Relaxed crystal structures

SrLaScZrO6 (Pc), relaxed in r2SCAN:
{"group": "Pn", "cell": {"a": 5.729, "b": 5.827, "c": 8.147, "beta": 89.91}, "sites": [["La", "2a", 0.008, 0.2965, 0.25], ["Sr", "2a", 0.9896, 0.2174, 0.7491], ["Zr", "2a", -0.0027, 0.7544, -0.0008], ["Sc", "2a", -0.0024, 0.7528, 0.4989], ["O", "2a", 0.9201, 0.7196, 0.2482], ["O", "2a", 0.0957, 0.7741, 0.7495], ["O", "2a", 0.1967, 0.0487, 0.0488], ["O", "2a", 0.7812, 0.468, 0.9543], ["O", "2a", 0.199, 0.0481, 0.4491], ["O", "2a", 0.7807, 0.4637, 0.5412]]}

Hf3ZrO8 (P-42m), relaxed in r2SCAN:
{"group": "P-42m", "cell": {"a": 5.062, "c": 5.191}, "sites": [["Zr", "1a", 0, 0, 0], ["Hf", "1d", 0.5, 0.5, 0], ["Hf", "2f", 0.5, 0, 0.5], ["O", "4n", 0.2501, 0.2501, 0.3025], ["O", "4n", 0.2513, 0.2513, 0.8008]]}

Ca3HfZrO7 (P21), relaxed in r2SCAN:
{"group": "P2_1", "cell": {"a": 5.614, "b": 5.777, "c": 10.285, "beta": 105.83}, "sites": [["Ca", "2a", 0.7604, 0.551, 0.0001], ["Ca", "2a", 0.9509, 0.4434, 0.3861], ["Ca", "2a", 0.5654, 0.4442, 0.6146], ["Hf", "2a", 0.8507, -0.0014, 0.203], ["Zr", "2a", 0.6476, -0.0014, 0.7971], ["O", "2a", 0.645, 0.9605, 0.001], ["O", "2a", 0.0244, 0.3022, 0.1587], ["O", "2a", 0.868, 0.3046, 0.8412], ["O", "2a", 0.6765, 0.7024, 0.2456], ["O", "2a", 0.4286, 0.7006, 0.7549], ["O", "2a", 0.0494, 0.0437, 0.4017], ["O", "2a", 0.6475, 0.0441, 0.5975]]}

Ca2HfZrO6 (R3), relaxed in r2SCAN:
{"group": "R3", "cell": {"a": 5.558, "c": 15.203}, "sites": [["Ca", "3a", 0, 0, 0.362], ["Ca", "3a", 0, 0, 0.6388], ["Zr", "3a", 0, 0, 0.1503], ["Hf", "3a", 0, 0, 0.8507], ["O", "9b", 0.3144, 0.0385, 0.2447], ["O", "9b", 0.69, 0.9661, 0.7579]]}

Ca2HfZrO6 (R3), relaxed in r2SCAN:
{"group": "R3", "cell": {"a": 5.639, "c": 14.281}, "sites": [["Ca", "3a", 0, 0, 0.288], ["Ca", "3a", 0, 0, 0.7885], ["Zr", "3a", 0, 0, 0.0144], ["Hf", "3a", 0, 0, 0.5138], ["O", "9b", 0.4091, 0.0126, 0.2509], ["O", "9b", 0.6049, 0.0156, 0.7515]]}
